Relaxed surfaces of Ti4BeN2 (Cmcm)

Miller indices refer to the conventional cell with roughly a = 3.0 Å, b = 10.2 Å, c = 10.6 Å. A slab's termination, or an adsorbate's site, needn't be the most stable one. Unless it was free, the lattice is the bulk crystal's, which may come from another functional.

A (130) slab (8 Be, 16 N and 32 Ti atoms), relaxed in RPBE:
56
Lattice="6.8757 0 0 0 10.6672 0 0 0 23.0679" pbc="T T F"
Be 6.616 8 7.379
Ti 2.224 8 7.611
Ti 4.749 6.446 7.731
Ti 4.749 9.555 7.731
N 2.744 5.986 7.838
N 2.744 10.015 7.838
N 5.539 0.69 8.204
N 5.539 4.643 8.204
Ti 0.697 5.397 8.278
Ti 0.697 10.604 8.278
Ti 3.529 1.131 8.62
Ti 3.529 4.202 8.62
Ti 5.99 2.667 8.693
Be 1.53 2.667 8.808
Be 4.728 8 9.621
Ti 0.287 8 9.722
Ti 2.753 6.502 9.951
Ti 2.753 9.499 9.951
N 0.705 5.987 10.202
N 0.705 10.014 10.202
Ti 5.53 5.341 10.404
Ti 5.53 10.66 10.404
N 3.496 0.666 10.623
N 3.496 4.668 10.623
Ti 1.487 1.17 10.867
Ti 1.487 4.163 10.867
Ti 4.001 2.667 11.001
Be 6.396 2.667 11.108
Be 2.622 8 11.96
Ti 5.017 8 12.067
Ti 0.655 6.504 12.201
Ti 0.655 9.497 12.201
N 5.522 5.999 12.445
N 5.522 10.001 12.445
Ti 3.488 0.007 12.664
Ti 3.488 5.327 12.664
N 1.437 0.653 12.866
N 1.437 4.68 12.866
Ti 6.265 1.168 13.117
Ti 6.265 4.166 13.117
Ti 1.856 2.667 13.346
Be 4.29 2.667 13.447
Be 0.612 8 14.26
Ti 5.489 6.465 14.448
Ti 3.028 8 14.375
Ti 5.489 9.536 14.448
Ti 1.445 0.064 14.79
Ti 1.445 5.27 14.79
N 3.479 6.024 14.864
N 3.479 9.977 14.864
N 6.274 0.652 15.23
N 6.274 4.682 15.23
Ti 4.269 1.113 15.337
Ti 4.269 4.221 15.337
Ti 6.794 2.667 15.457
Be 2.402 2.667 15.689

A (130) slab with O added as an adsorbate (8 Be, 16 N, 1 O and 32 Ti atoms), relaxed in RPBE with the first 32 atoms held:
57
Lattice="6.8757 0 0 0 10.6672 0 0 0 23.0679" pbc="T T F"
Be 6.616 8 6.129
Ti 2.224 8 6.361
Ti 4.749 6.446 6.481
Ti 4.749 9.555 6.481
N 2.744 5.986 6.588
N 2.744 10.015 6.588
N 5.539 0.69 6.954
N 5.539 4.643 6.954
Ti 0.697 5.397 7.028
Ti 0.697 10.604 7.028
Ti 3.529 1.131 7.37
Ti 5.99 2.667 7.443
Ti 3.529 4.202 7.37
Be 1.53 2.667 7.558
Be 4.728 8 8.371
Ti 0.287 8 8.472
Ti 2.753 6.502 8.701
Ti 2.753 9.499 8.701
N 0.705 5.987 8.952
N 0.705 10.014 8.952
Ti 5.53 5.341 9.154
Ti 5.53 10.66 9.154
N 3.496 0.666 9.373
N 3.496 4.668 9.373
Ti 1.487 1.17 9.617
Ti 1.487 4.163 9.617
Ti 4.001 2.667 9.751
Be 6.396 2.667 9.858
Be 2.622 8 10.71
Ti 5.017 8 10.817
Ti 0.655 6.504 10.951
Ti 0.655 9.497 10.951
N 5.517 5.999 11.194
N 5.517 10.002 11.194
Ti 3.486 0.006 11.412
Ti 3.486 5.328 11.412
N 1.443 0.659 11.622
N 1.443 4.675 11.622
Ti 6.284 1.159 11.854
Ti 6.284 4.174 11.854
Ti 1.884 2.667 12.151
Be 4.329 2.667 12.174
Be 0.595 8 13.032
Ti 3.008 8 13.129
Ti 5.464 6.455 13.195
Ti 5.464 9.546 13.195
Ti 1.436 0.046 13.544
Ti 1.436 5.287 13.544
N 3.473 6.016 13.614
N 3.473 9.984 13.614
N 6.227 0.658 13.955
N 6.227 4.675 13.955
Ti 4.223 1.155 14.119
Ti 6.771 2.667 14.136
Ti 4.222 4.179 14.119
Be 2.307 2.667 14.677
O 3.753 2.667 15.312

A (130) slab with O added as an adsorbate (8 Be, 16 N, 1 O and 32 Ti atoms), relaxed in RPBE with the first 32 atoms held:
57
Lattice="6.8757 0 0 0 10.6672 0 0 0 23.0679" pbc="T T F"
Be 6.616 8 6.129
Ti 2.224 8 6.361
Ti 4.749 6.446 6.481
Ti 4.749 9.555 6.481
N 2.744 5.986 6.588
N 2.744 10.015 6.588
N 5.539 0.69 6.954
N 5.539 4.643 6.954
Ti 0.697 5.397 7.028
Ti 0.697 10.604 7.028
Ti 3.529 1.131 7.37
Ti 5.99 2.667 7.443
Ti 3.529 4.202 7.37
Be 1.53 2.667 7.558
Be 4.728 8 8.371
Ti 0.287 8 8.472
Ti 2.753 6.502 8.701
Ti 2.753 9.499 8.701
N 0.705 5.987 8.952
N 0.705 10.014 8.952
Ti 5.53 5.341 9.154
Ti 5.53 10.66 9.154
N 3.496 0.666 9.373
N 3.496 4.668 9.373
Ti 1.487 1.17 9.617
Ti 1.487 4.163 9.617
Ti 4.001 2.667 9.751
Be 6.396 2.667 9.858
Be 2.622 8 10.71
Ti 5.017 8 10.817
Ti 0.655 6.504 10.951
Ti 0.655 9.497 10.951
N 5.522 5.993 11.203
N 5.522 10.007 11.203
Ti 3.487 0.012 11.418
Ti 3.487 5.321 11.418
N 1.433 0.656 11.621
N 1.433 4.678 11.621
Ti 6.27 1.174 11.869
Ti 6.27 4.16 11.869
Ti 1.885 2.667 12.026
Be 4.305 2.667 12.172
Be 0.581 8 13.041
Ti 3 8 13.128
Ti 5.461 6.467 13.197
Ti 5.461 9.533 13.197
Ti 1.468 0.099 13.556
Ti 1.468 5.234 13.556
N 3.478 6.018 13.621
N 3.477 9.982 13.621
N 6.286 0.622 13.903
N 6.286 4.711 13.903
Ti 4.277 1.171 14.151
Ti 4.278 4.162 14.151
Be 2.223 2.667 14.324
Ti 6.667 2.666 14.332
O 4.936 2.666 15.277
